Relaxed structures: I4/mcm Fe2B(101) on P63/mmc V2AlC(0001)

3 cells of Fe2B(101) on 7 of V2AlC(0001), with [010] along [1-100]; the film is strained by +1.7% and −1.8% in the plane and +0.1% along its normal. The learned potential PET-MAD placed the film on the substrate, for up to three pairs of terminations. DFT then relaxed up to 6 Å on each side of the interface, with the rest of the substrate held and the rest of the film rigid, and the same atoms of each slab alone.

The interface (14 Al, 21 B, 14 C, 42 Fe and 28 V atoms), relaxed in r2SCAN+rVV10:
119
Lattice="0 4.9878 0 -10.0791 -2.4939 0 0 0 38.4" pbc="T T F"
Al -10.078 -0.827 7.659
Al -7.198 -0.827 7.659
Al -4.318 -0.827 7.659
Al -8.638 1.667 7.659
Al -5.758 1.667 7.659
Al -2.878 1.667 7.659
Al -1.438 4.161 7.659
V -8.639 -1.661 9.863
V -7.199 0.833 9.863
V -4.319 0.833 9.863
V -1.439 0.833 9.863
V -5.759 3.327 9.863
V -2.879 3.327 9.863
V 0.001 3.327 9.863
C -8.639 0.004 10.987
C -5.759 0.003 10.987
C -2.88 0.004 10.987
C 0 0.004 10.987
C -7.199 2.497 10.987
C -4.319 2.497 10.987
C -1.44 2.497 10.987
V -7.199 -0.829 12.119
V -4.319 -0.829 12.119
V -8.639 1.665 12.119
V -5.759 1.665 12.119
V -2.879 1.665 12.119
V 0 1.665 12.119
V -1.44 4.159 12.119
Al -8.639 -1.663 14.267
Al -7.199 0.831 14.267
Al -4.32 0.831 14.267
Al -1.44 0.831 14.267
Al -5.76 3.325 14.267
Al -2.88 3.325 14.267
Al 0 3.325 14.267
V -7.199 -0.807 16.423
V -4.304 -0.819 16.414
V -8.639 1.641 16.429
V -5.755 1.651 16.41
V -2.86 1.682 16.429
V 0 1.667 16.44
V -1.433 4.156 16.435
C -5.765 0.006 17.548
C -2.866 0.018 17.539
C -7.201 2.477 17.488
C -4.3 2.509 17.521
C -8.622 0.014 17.583
C -10.063 2.489 17.554
C -1.448 2.503 17.578
V -8.577 -1.694 18.643
V -4.303 0.851 18.637
V -5.774 3.285 18.592
V -1.431 0.801 18.702
V -0.006 3.317 18.694
V -2.924 3.372 18.741
V -7.17 0.892 18.787
Fe -5.489 -0.537 20.544
Fe -2.292 1.947 20.538
B -6.964 2.729 20.524
B -3.467 0.225 20.609
Fe -8.978 1.9 20.571
B -0.27 2.69 20.83
Fe -8.314 -0.573 20.888
Fe -4.923 1.916 20.851
Fe -1.517 4.36 20.898
Fe -0.228 1.025 22.049
Fe -6.954 1.105 21.997
Fe -3.576 3.593 22.014
B -1.544 2.739 22.327
B -8.309 2.761 22.349
B -4.975 0.285 22.389
Fe -6.296 -1.433 22.558
Fe -2.941 1.061 22.619
Fe -9.642 1.064 22.666
Fe -8.299 -0.577 23.673
Fe -4.955 1.941 23.667
Fe -1.6 4.407 23.678
B -6.284 0.255 23.896
B -2.953 2.748 23.938
B -9.669 -2.238 23.969
Fe -4.301 -0.582 24.225
Fe -7.653 1.909 24.216
Fe -0.946 1.92 24.224
Fe -6.336 -1.411 25.3
Fe -9.69 1.078 25.318
Fe -2.977 1.078 25.307
B -7.69 0.249 25.575
B -0.971 0.249 25.575
B -4.33 2.743 25.575
Fe -9.04 -1.412 25.845
Fe -5.681 1.082 25.845
Fe -2.321 3.576 25.845
Fe -4.354 -0.584 26.931
Fe -7.713 1.91 26.931
Fe -0.994 1.91 26.931
B -9.064 0.249 27.201
B -2.344 0.249 27.201
B -5.704 2.743 27.201
Fe -7.054 -0.584 27.471
Fe -3.695 1.91 27.471
Fe -0.335 4.404 27.471
Fe -9.087 -1.412 28.557
Fe -5.728 1.082 28.557
Fe -2.368 3.576 28.557
B -3.718 0.249 28.827
B -7.078 2.743 28.827
B -0.358 2.743 28.827
Fe -8.428 1.082 29.097
Fe -1.709 1.082 29.097
Fe -5.068 3.576 29.097
Fe -7.101 -0.584 30.183
Fe -3.742 1.91 30.183
Fe -0.382 4.404 30.183
B -5.092 0.249 30.453
B -8.451 2.743 30.453
B -1.732 2.743 30.453
Fe -9.802 -0.584 30.722
Fe -3.082 -0.584 30.722
Fe -6.442 1.91 30.722

The strained slab of I4/mcm Fe2B(101) alone (21 B and 42 Fe atoms), relaxed in r2SCAN+rVV10:
63
Lattice="0 4.9878 0 -10.0791 -2.4939 0 0 0 24" pbc="T T F"
Fe -5.614 -0.614 6.9
Fe -8.974 1.88 6.9
Fe -2.255 1.88 6.9
Fe -8.28 -0.597 7.34
B -3.635 0.25 7.259
Fe -4.92 1.897 7.34
B -6.995 2.744 7.259
B -0.276 2.744 7.259
Fe -1.561 4.391 7.34
Fe -6.911 1.041 8.442
Fe -0.191 1.041 8.442
Fe -3.551 3.535 8.442
B -4.858 0.266 8.716
B -8.218 2.76 8.716
B -1.498 2.76 8.716
Fe -6.239 -1.384 9.049
Fe -9.598 1.11 9.049
Fe -2.879 1.11 9.049
Fe -8.316 -0.58 10.098
Fe -4.956 1.914 10.098
Fe -1.596 4.408 10.098
B -9.701 -2.225 10.409
B -6.341 0.269 10.409
B -2.982 2.763 10.409
Fe -4.304 -0.56 10.632
Fe -7.664 1.934 10.632
Fe -0.945 1.934 10.632
Fe -6.32 -1.414 11.738
Fe -9.68 1.08 11.738
Fe -2.961 1.08 11.738
B -7.675 0.258 12
B -0.955 0.258 12
B -4.315 2.752 12
Fe -9.025 -1.403 12.27
Fe -5.665 1.091 12.27
Fe -2.306 3.585 12.27
Fe -4.338 -0.575 13.356
Fe -7.698 1.919 13.356
Fe -0.979 1.919 13.356
B -9.049 0.258 13.626
B -2.329 0.258 13.626
B -5.689 2.752 13.626
Fe -7.039 -0.575 13.896
Fe -3.679 1.919 13.896
Fe -0.32 4.412 13.896
Fe -9.072 -1.403 14.982
Fe -5.712 1.091 14.982
Fe -2.353 3.585 14.982
B -3.703 0.258 15.252
B -7.062 2.752 15.252
B -0.343 2.752 15.252
Fe -8.413 1.091 15.522
Fe -1.693 1.091 15.522
Fe -5.053 3.585 15.522
Fe -7.086 -0.575 16.608
Fe -3.726 1.919 16.608
Fe -0.367 4.412 16.608
B -5.077 0.258 16.878
B -8.436 2.752 16.878
B -1.717 2.752 16.878
Fe -9.787 -0.575 17.147
Fe -3.067 -0.575 17.147
Fe -6.427 1.919 17.147
